Relaxed structures from a DFT study of Y on Rh's site at the 1/2⟨110⟩ 60° dislocation in Rh (Fm-3m)

They can include metastable forms and reference structures, such as a clean host or a free molecule. Learned potentials proposed many of the starting structures, and made any amorphous part.

The defect in the dipole's cell (Rh629Y), relaxed in PBEsol with the first 420 atoms held:
630
Lattice="40.6923 0 -0.6684 1.2043 26.2167 0.6924 0 0 8.0214" pbc="T T T"
Rh 19.523 1.009 -0.283
Rh 39.639 9.877 -0.299
Rh 29.058 0.848 -0.168
Rh 24.29 0.858 -0.246
Rh 25.884 3.016 -0.175
Rh 21.156 3.115 -0.21
Rh 22.783 5.244 -0.15
Rh 38.204 7.618 -0.202
Rh 35.098 9.699 -0.171
Rh 36.579 11.949 -0.233
Rh 33.828 0.95 -0.06
Rh 30.61 3.037 -0.112
Rh 35.337 3.162 -0.056
Rh 27.461 5.187 -0.125
Rh 32.133 5.243 -0.098
Rh 36.815 5.379 -0.078
Rh 33.62 7.463 -0.122
Rh 38.6 1.124 0.007
Rh 40.088 3.338 0.003
Rh 2.021 7.829 0.24
Rh 33.509 24.956 0.602
Rh 0.868 5.543 0.703
Rh 35.343 20.712 0.672
Rh 36.815 22.917 0.705
Rh 38.303 25.131 0.701
Rh 2.701 1.299 0.774
Rh 40.088 20.876 0.786
Rh 41.566 23.092 0.764
Rh 7.524 1.367 0.937
Rh 4.237 3.482 0.891
Rh 40.325 14.306 0.942
Rh 38.699 18.637 0.91
Rh 17.13 1.117 1.041
Rh 12.33 1.321 1.006
Rh 9.119 3.534 1.036
Rh 40.47 7.722 1.049
Rh 38.845 12.043 1.031
Rh 37.264 16.377 1.008
Rh 26.672 0.838 1.121
Rh 21.91 0.917 1.071
Rh 23.523 3.05 1.142
Rh 18.78 3.206 1.115
Rh 13.991 3.427 1.091
Rh 5.761 5.64 1.101
Rh 37.373 9.78 1.11
Rh 35.793 14.118 1.095
Rh 31.446 0.884 1.229
Rh 28.246 3.013 1.191
Rh 25.124 5.201 1.198
Rh 29.797 5.202 1.227
Rh 20.435 5.313 1.179
Rh 34.471 5.305 1.249
Rh 15.682 5.508 1.171
Rh 10.679 5.668 1.161
Rh 31.317 7.41 1.23
Rh 35.918 7.533 1.186
Rh 13.092 7.872 1.235
Rh 32.817 9.634 1.207
Rh 34.31 11.87 1.167
Rh 36.211 1.033 1.312
Rh 32.972 3.09 1.255
Rh 37.709 3.246 1.306
Rh 39.172 5.462 1.281
Rh 8.712 7.89 1.279
Rh 14.644 9.988 1.295
Rh 10.167 10.113 1.344
Rh 4.257 7.856 1.431
Rh 5.706 10.07 1.444
Rh 7.198 12.293 1.428
Rh 11.697 12.292 1.371
Rh 13.247 14.443 1.402
Rh 8.709 14.504 1.432
Rh 2.382 25.305 1.436
Rh 2.685 12.212 1.54
Rh 4.172 14.444 1.496
Rh 1.112 16.556 1.548
Rh 5.676 16.668 1.478
Rh 10.244 16.691 1.451
Rh 2.59 18.792 1.498
Rh 7.199 18.879 1.478
Rh 11.812 18.861 1.483
Rh 4.077 21.012 1.474
Rh 13.427 21.012 1.526
Rh 8.749 21.069 1.501
Rh 5.6 23.218 1.488
Rh 7.151 25.407 1.544
Rh 1.209 9.975 1.613
Rh 15.054 23.141 1.586
Rh 10.326 23.24 1.551
Rh 11.919 25.398 1.622
Rh 16.687 25.248 1.658
Rh 31.1 24.913 1.846
Rh 34.413 22.821 1.972
Rh 35.906 25.035 1.999
Rh 0.304 1.219 2.051
Rh 1.797 3.434 2.077
Rh 37.731 20.793 2.1
Rh 39.194 23.009 2.075
Rh 40.692 25.222 2.07
Rh 5.11 1.342 2.204
Rh 40.986 18.722 2.196
Rh 9.931 1.367 2.315
Rh 6.673 3.512 2.323
Rh 3.327 5.594 2.303
Rh 41.111 12.137 2.288
Rh 39.531 16.474 2.272
Rh 36.434 18.532 2.334
Rh 24.29 0.858 2.428
Rh 19.523 1.009 2.391
Rh 14.732 1.227 2.363
Rh 16.392 3.313 2.441
Rh 11.568 3.517 2.406
Rh 39.639 9.877 2.374
Rh 36.579 11.949 2.441
Rh 38.059 14.212 2.351
Rh 35.003 16.28 2.438
Rh 29.058 0.848 2.506
Rh 25.884 3.016 2.499
Rh 21.156 3.115 2.464
Rh 22.783 5.244 2.524
Rh 27.461 5.187 2.549
Rh 18.073 5.403 2.511
Rh 13.223 5.612 2.504
Rh 8.193 5.663 2.482
Rh 38.204 7.618 2.472
Rh 35.098 9.699 2.502
Rh 33.828 0.95 2.613
Rh 30.61 3.037 2.562
Rh 35.337 3.162 2.617
Rh 32.133 5.243 2.576
Rh 36.815 5.379 2.596
Rh 33.62 7.463 2.552
Rh 15.296 7.746 2.563
Rh 10.905 7.923 2.589
Rh 38.6 1.124 2.681
Rh 40.088 3.338 2.677
Rh 6.492 7.859 2.666
Rh 7.936 10.096 2.723
Rh 12.404 10.082 2.652
Rh 9.446 12.31 2.731
Rh 4.946 12.263 2.812
Rh 6.442 14.485 2.795
Rh 10.978 14.492 2.751
Rh 3.393 16.621 2.843
Rh 7.96 16.694 2.798
Rh 12.528 16.655 2.783
Rh 4.893 18.845 2.82
Rh 9.506 18.885 2.816
Rh 1.739 20.95 2.801
Rh 6.413 21.054 2.822
Rh 3.238 23.165 2.794
Rh 4.764 25.371 2.82
Rh 2.021 7.829 2.913
Rh 3.464 10.04 2.855
Rh 1.901 14.385 2.884
Rh 11.086 21.055 2.852
Rh 7.963 23.243 2.859
Rh 12.687 23.206 2.908
Rh 9.538 25.418 2.928
Rh 14.3 25.339 2.979
Rh 35.343 20.712 3.346
Rh 33.509 24.956 3.276
Rh 2.701 1.299 3.447
Rh 0.868 5.543 3.376
Rh 36.815 22.917 3.379
Rh 41.566 23.092 3.438
Rh 38.303 25.131 3.375
Rh 40.088 20.876 3.459
Rh 7.524 1.367 3.611
Rh 4.237 3.482 3.565
Rh 40.325 14.306 3.616
Rh 38.699 18.637 3.584
Rh 21.91 0.917 3.744
Rh 17.13 1.117 3.714
Rh 12.33 1.321 3.679
Rh 9.119 3.534 3.71
Rh 40.47 7.722 3.722
Rh 38.845 12.043 3.705
Rh 37.264 16.377 3.682
Rh 26.672 0.838 3.795
Rh 23.523 3.05 3.816
Rh 18.78 3.206 3.788
Rh 13.991 3.427 3.765
Rh 15.682 5.508 3.845
Rh 5.761 5.64 3.775
Rh 10.679 5.668 3.835
Rh 37.373 9.78 3.784
Rh 34.31 11.87 3.84
Rh 35.793 14.118 3.769
Rh 31.446 0.884 3.903
Rh 28.247 3.013 3.864
Rh 32.972 3.09 3.929
Rh 25.124 5.201 3.871
Rh 29.797 5.202 3.901
Rh 20.435 5.313 3.852
Rh 34.471 5.305 3.923
Rh 31.317 7.41 3.904
Rh 35.918 7.533 3.86
Rh 13.092 7.872 3.909
Rh 32.817 9.634 3.881
Rh 36.211 1.033 3.985
Rh 37.709 3.246 3.98
Rh 39.172 5.462 3.955
Rh 8.712 7.89 3.953
Rh 14.644 9.988 3.969
Rh 10.167 10.113 4.018
Rh 11.697 12.292 4.044
Rh 4.257 7.856 4.105
Rh 5.706 10.07 4.117
Rh 7.198 12.293 4.102
Rh 13.247 14.443 4.076
Rh 8.709 14.504 4.106
Rh 10.244 16.691 4.125
Rh 4.077 21.012 4.148
Rh 2.382 25.305 4.11
Rh 2.685 12.212 4.213
Rh 4.172 14.444 4.17
Rh 1.112 16.556 4.222
Rh 5.676 16.668 4.152
Rh 2.59 18.792 4.172
Rh 7.199 18.879 4.152
Rh 11.812 18.861 4.156
Rh 13.427 21.012 4.2
Rh 8.749 21.069 4.175
Rh 5.6 23.218 4.161
Rh 10.326 23.24 4.225
Rh 7.151 25.407 4.217
Rh 1.209 9.975 4.286
Rh 15.054 23.141 4.26
Rh 16.687 25.248 4.332
Rh 11.919 25.398 4.295
Rh 31.1 24.913 4.519
Rh 34.413 22.821 4.646
Rh 0.304 1.219 4.725
Rh 39.194 23.009 4.749
Rh 35.906 25.035 4.672
Rh 40.692 25.222 4.744
Rh 1.797 3.434 4.751
Rh 37.731 20.793 4.774
Rh 5.11 1.342 4.877
Rh 39.531 16.474 4.946
Rh 40.986 18.722 4.87
Rh 14.732 1.227 5.036
Rh 9.931 1.367 4.989
Rh 6.672 3.512 4.996
Rh 3.327 5.594 4.977
Rh 39.639 9.877 5.048
Rh 41.111 12.137 4.962
Rh 38.059 14.212 5.025
Rh 36.434 18.532 5.008
Rh 24.29 0.858 5.102
Rh 19.523 1.009 5.065
Rh 21.156 3.115 5.138
Rh 16.392 3.313 5.115
Rh 11.568 3.517 5.079
Rh 38.204 7.618 5.146
Rh 36.579 11.949 5.114
Rh 35.003 16.28 5.112
Rh 29.058 0.848 5.18
Rh 25.884 3.016 5.173
Rh 30.61 3.037 5.236
Rh 22.783 5.244 5.198
Rh 27.461 5.187 5.223
Rh 32.133 5.243 5.25
Rh 18.073 5.403 5.184
Rh 13.223 5.612 5.177
Rh 8.193 5.663 5.156
Rh 33.62 7.463 5.226
Rh 15.296 7.746 5.237
Rh 35.098 9.699 5.176
Rh 33.828 0.95 5.287
Rh 35.337 3.162 5.291
Rh 40.088 3.338 5.35
Rh 36.815 5.379 5.27
Rh 6.492 7.859 5.34
Rh 10.905 7.923 5.263
Rh 12.404 10.082 5.325
Rh 38.6 1.124 5.354
Rh 7.936 10.096 5.397
Rh 9.446 12.31 5.404
Rh 10.978 14.492 5.425
Rh 3.464 10.04 5.529
Rh 4.946 12.263 5.486
Rh 6.442 14.485 5.469
Rh 3.393 16.621 5.517
Rh 7.96 16.694 5.472
Rh 12.528 16.655 5.456
Rh 4.893 18.845 5.494
Rh 9.506 18.885 5.49
Rh 1.739 20.95 5.475
Rh 6.413 21.054 5.496
Rh 11.086 21.055 5.526
Rh 3.238 23.165 5.468
Rh 7.963 23.243 5.533
Rh 4.764 25.371 5.494
Rh 2.021 7.829 5.587
Rh 1.901 14.385 5.557
Rh 12.687 23.206 5.582
Rh 9.538 25.418 5.602
Rh 14.3 25.339 5.653
Rh 33.509 24.956 5.95
Rh 0.868 5.543 6.05
Rh 35.343 20.712 6.02
Rh 38.303 25.131 6.049
Rh 2.701 1.299 6.121
Rh 40.088 20.876 6.133
Rh 36.815 22.917 6.052
Rh 41.566 23.092 6.112
Rh 4.237 3.482 6.239
Rh 7.524 1.367 6.284
Rh 40.325 14.306 6.29
Rh 38.699 18.637 6.258
Rh 21.91 0.917 6.418
Rh 17.13 1.117 6.388
Rh 12.33 1.321 6.353
Rh 13.991 3.427 6.438
Rh 9.119 3.534 6.383
Rh 5.761 5.64 6.449
Rh 40.47 7.722 6.396
Rh 38.845 12.043 6.378
Rh 35.793 14.118 6.442
Rh 37.264 16.377 6.356
Rh 26.672 0.838 6.469
Rh 23.523 3.05 6.489
Rh 28.247 3.013 6.538
Rh 18.78 3.206 6.462
Rh 25.124 5.201 6.545
Rh 20.435 5.313 6.526
Rh 15.682 5.508 6.518
Rh 10.679 5.668 6.509
Rh 35.918 7.533 6.533
Rh 37.373 9.78 6.457
Rh 34.31 11.87 6.514
Rh 31.446 0.884 6.576
Rh 32.972 3.09 6.603
Rh 29.797 5.202 6.575
Rh 34.471 5.305 6.596
Rh 39.172 5.462 6.629
Rh 31.317 7.41 6.577
Rh 8.712 7.89 6.627
Rh 13.092 7.872 6.583
Rh 32.817 9.634 6.554
Rh 14.644 9.988 6.643
Rh 36.211 1.033 6.659
Rh 37.709 3.246 6.654
Rh 10.167 10.113 6.691
Rh 11.697 12.292 6.718
Rh 4.257 7.856 6.778
Rh 5.706 10.071 6.791
Rh 7.198 12.293 6.775
Rh 4.172 14.444 6.843
Rh 13.247 14.443 6.75
Rh 8.709 14.504 6.78
Rh 5.676 16.668 6.826
Rh 10.244 16.691 6.799
Rh 2.59 18.792 6.846
Rh 7.199 18.879 6.826
Rh 11.812 18.861 6.83
Rh 4.077 21.012 6.821
Rh 8.749 21.069 6.848
Rh 5.6 23.218 6.835
Rh 2.382 25.305 6.784
Rh 2.685 12.212 6.887
Rh 1.112 16.556 6.895
Rh 13.427 21.012 6.874
Rh 15.054 23.141 6.934
Rh 10.326 23.24 6.898
Rh 7.151 25.407 6.891
Rh 1.209 9.975 6.96
Rh 16.687 25.248 7.006
Rh 11.919 25.398 6.969
Rh 31.1 24.913 7.193
Rh 34.413 22.821 7.319
Rh 35.906 25.035 7.346
Rh 0.304 1.219 7.398
Rh 1.797 3.434 7.424
Rh 37.731 20.793 7.447
Rh 39.194 23.009 7.422
Rh 40.692 25.222 7.417
Rh 40.986 18.722 7.544
Rh 5.11 1.342 7.551
Rh 41.111 12.137 7.635
Rh 39.531 16.474 7.62
Rh 14.732 1.227 7.71
Rh 9.931 1.367 7.662
Rh 6.672 3.512 7.67
Rh 3.327 5.594 7.651
Rh 38.059 14.212 7.698
Rh 36.434 18.532 7.681
Rh 16.392 3.313 7.788
Rh 11.568 3.517 7.753
Rh 8.193 5.663 7.829
Rh 35.003 16.28 7.785
Rh 18.073 5.403 7.858
Rh 13.223 5.612 7.851
Rh 15.296 7.746 7.911
Rh 10.905 7.924 7.936
Rh 6.492 7.859 8.014
Rh 12.404 10.082 7.999
Rh 7.936 10.096 8.07
Rh 9.446 12.31 8.078
Rh 6.442 14.485 8.143
Rh 10.978 14.492 8.1
Rh 7.96 16.694 8.146
Rh 12.528 16.655 8.131
Rh 1.739 20.95 8.149
Rh 3.238 23.165 8.142
Rh 3.464 10.04 8.202
Rh 4.946 12.263 8.16
Rh 1.901 14.385 8.232
Rh 3.393 16.621 8.191
Rh 4.893 18.845 8.168
Rh 9.506 18.885 8.164
Rh 6.413 21.054 8.171
Rh 11.086 21.055 8.2
Rh 7.963 23.243 8.207
Rh 4.764 25.371 8.168
Rh 12.687 23.206 8.256
Rh 14.3 25.339 8.327
Rh 9.538 25.418 8.276
Rh 33.529 14.041 -0.163
Rh 24.398 7.391 -0.108
Rh 29.013 7.374 -0.103
Rh 19.804 7.52 -0.114
Rh 25.97 9.552 -0.08
Rh 30.536 9.584 -0.103
Rh 21.405 9.654 -0.065
Rh 27.504 11.748 -0.06
Rh 32.041 11.809 -0.121
Rh 29.018 13.959 -0.053
Rh 22.964 11.796 -0.025
Rh 24.527 13.907 0.024
Rh 26.099 16.148 0.058
Rh 21.514 16.282 0.119
Rh 27.528 18.36 0.107
Rh 23.099 18.465 0.18
Rh 25.516 20.616 0.233
Rh 30.448 20.617 0.272
Rh 27.095 22.726 0.341
Rh 22.21 22.848 0.285
Rh 23.879 24.944 0.371
Rh 28.688 24.891 0.439
Rh 31.971 22.773 0.482
Rh 34.195 18.426 1.138
Rh 22.096 7.443 1.226
Rh 26.706 7.367 1.234
Rh 17.535 7.624 1.224
Rh 28.255 9.556 1.249
Rh 31.273 13.989 1.234
Rh 32.753 16.214 1.197
Rh 23.682 9.587 1.266
Rh 19.138 9.755 1.274
Rh 25.244 11.725 1.306
Rh 29.773 11.765 1.251
Rh 20.7 11.894 1.317
Rh 16.195 12.115 1.34
Rh 26.773 13.938 1.323
Rh 22.267 14.044 1.348
Rh 28.314 16.156 1.337
Rh 17.758 14.249 1.382
Rh 23.808 16.188 1.427
Rh 14.8 16.59 1.444
Rh 25.311 18.327 1.445
Rh 29.735 18.403 1.391
Rh 19.288 16.393 1.45
Rh 20.894 18.509 1.499
Rh 16.397 18.733 1.489
Rh 18.137 20.856 1.539
Rh 28.011 20.592 1.569
Rh 22.993 20.7 1.568
Rh 24.65 22.76 1.648
Rh 19.814 22.947 1.61
Rh 32.882 20.661 1.74
Rh 29.534 22.743 1.725
Rh 26.282 24.893 1.736
Rh 21.473 25.038 1.688
Rh 33.529 14.041 2.51
Rh 24.399 7.387 2.566
Rh 29.013 7.375 2.571
Rh 19.805 7.523 2.56
Rh 25.97 9.556 2.596
Rh 30.536 9.585 2.571
Rh 21.405 9.664 2.606
Rh 16.885 9.867 2.619
Rh 27.513 11.744 2.615
Rh 22.966 11.811 2.645
Rh 32.041 11.809 2.553
Rh 29.026 13.948 2.619
Rh 30.517 16.181 2.606
Rh 31.965 18.4 2.622
Rh 18.446 12.001 2.665
Rh 13.947 12.222 2.691
Rh 24.519 13.959 2.675
Rh 20.011 14.137 2.707
Rh 15.505 14.358 2.73
Rh 26.058 16.142 2.705
Rh 21.561 16.274 2.758
Rh 17.063 16.498 2.777
Rh 23.116 18.415 2.82
Rh 27.506 18.364 2.776
Rh 18.659 18.641 2.829
Rh 14.112 18.809 2.824
Rh 25.513 20.588 2.891
Rh 30.449 20.617 2.946
Rh 20.534 20.756 2.882
Rh 15.775 20.945 2.872
Rh 17.429 23.051 2.936
Rh 27.089 22.723 3.014
Rh 22.218 22.848 2.958
Rh 23.878 24.947 3.044
Rh 19.078 25.14 3.01
Rh 28.686 24.889 3.113
Rh 31.972 22.774 3.156
Rh 34.194 18.426 3.813
Rh 22.096 7.443 3.899
Rh 26.706 7.367 3.906
Rh 17.535 7.624 3.897
Rh 23.682 9.59 3.939
Rh 28.254 9.556 3.925
Rh 19.138 9.755 3.947
Rh 29.773 11.766 3.929
Rh 31.272 13.988 3.912
Rh 32.753 16.214 3.868
Rh 25.245 11.728 3.954
Rh 20.7 11.893 3.992
Rh 16.195 12.114 4.013
Rh 26.775 13.935 3.982
Rh 22.265 14.043 4.04
Rh 23.813 16.177 4.042
Rh 28.315 16.153 3.978
Rh 17.757 14.248 4.056
Rh 19.289 16.389 4.094
Rh 14.8 16.589 4.116
Rh 29.731 18.401 4.059
Rh 25.307 18.329 4.159
Rh 20.897 18.507 4.153
Rh 16.397 18.733 4.166
Rh 28.01 20.592 4.244
Rh 22.986 20.704 4.213
Rh 18.137 20.856 4.215
Rh 24.643 22.764 4.317
Rh 19.814 22.946 4.285
Rh 32.882 20.662 4.414
Rh 29.535 22.743 4.399
Rh 26.281 24.893 4.41
Rh 21.474 25.038 4.361
Rh 24.398 7.391 5.24
Rh 29.013 7.374 5.245
Rh 19.804 7.52 5.233
Rh 30.536 9.585 5.245
Rh 32.041 11.809 5.227
Rh 33.529 14.041 5.184
Rh 25.97 9.553 5.272
Rh 21.405 9.656 5.277
Rh 16.884 9.865 5.293
Rh 27.504 11.748 5.291
Rh 22.965 11.798 5.314
Rh 18.44 11.999 5.338
Rh 24.53 13.908 5.318
Rh 29.018 13.96 5.295
Rh 26.102 16.136 5.341
Rh 30.52 16.184 5.281
Rh 31.962 18.402 5.295
Rh 13.948 12.222 5.364
Rh 20.003 14.131 5.381
Rh 15.507 14.357 5.403
Rh 21.516 16.272 5.402
Rh 27.522 18.356 5.441
Rh 17.058 16.499 5.453
Rh 23.105 18.477 5.472
Rh 18.668 18.633 5.502
Rh 14.111 18.809 5.498
Rh 25.519 20.623 5.549
Rh 15.774 20.944 5.546
Rh 30.449 20.616 5.62
Rh 20.532 20.749 5.556
Rh 22.209 22.849 5.637
Rh 17.429 23.051 5.61
Rh 27.096 22.728 5.689
Rh 23.878 24.945 5.719
Rh 19.078 25.141 5.684
Rh 31.972 22.774 5.829
Rh 28.687 24.891 5.786
Rh 32.753 16.214 6.543
Rh 34.193 18.426 6.486
Rh 22.096 7.443 6.573
Rh 26.706 7.367 6.58
Rh 17.534 7.623 6.571
Rh 23.683 9.594 6.613
Rh 28.254 9.558 6.598
Rh 19.138 9.753 6.622
Rh 25.237 11.749 6.643
Rh 29.772 11.768 6.601
Rh 31.27 13.989 6.584
Rh 20.684 11.857 6.664
Rh 16.195 12.115 6.688
Rh 22.233 13.968 6.7
Rh 26.759 13.954 6.667
Rh 17.759 14.252 6.73
Y 23.809 16.194 6.745
Rh 28.294 16.159 6.673
Rh 29.732 18.398 6.734
Rh 19.31 16.385 6.78
Rh 14.801 16.589 6.791
Rh 25.353 18.421 6.821
Rh 20.915 18.493 6.834
Rh 16.4 18.733 6.838
Rh 28.013 20.592 6.916
Rh 23.002 20.681 6.899
Rh 18.137 20.854 6.888
Rh 24.643 22.76 6.993
Rh 19.815 22.943 6.958
Rh 21.474 25.036 7.035
Rh 32.882 20.662 7.088
Rh 29.536 22.744 7.073
Rh 26.283 24.893 7.083
Rh 30.522 16.183 7.95
Rh 16.885 9.865 7.966
Rh 18.441 12 8.014
Rh 13.948 12.222 8.038
Rh 31.962 18.402 7.971
Rh 20.005 14.134 8.056
Rh 15.507 14.357 8.077
Rh 17.059 16.498 8.122
Rh 18.668 18.633 8.174
Rh 14.111 18.808 8.171
Rh 20.534 20.749 8.229
Rh 15.774 20.944 8.219
Rh 17.429 23.051 8.283
Rh 19.078 25.141 8.357
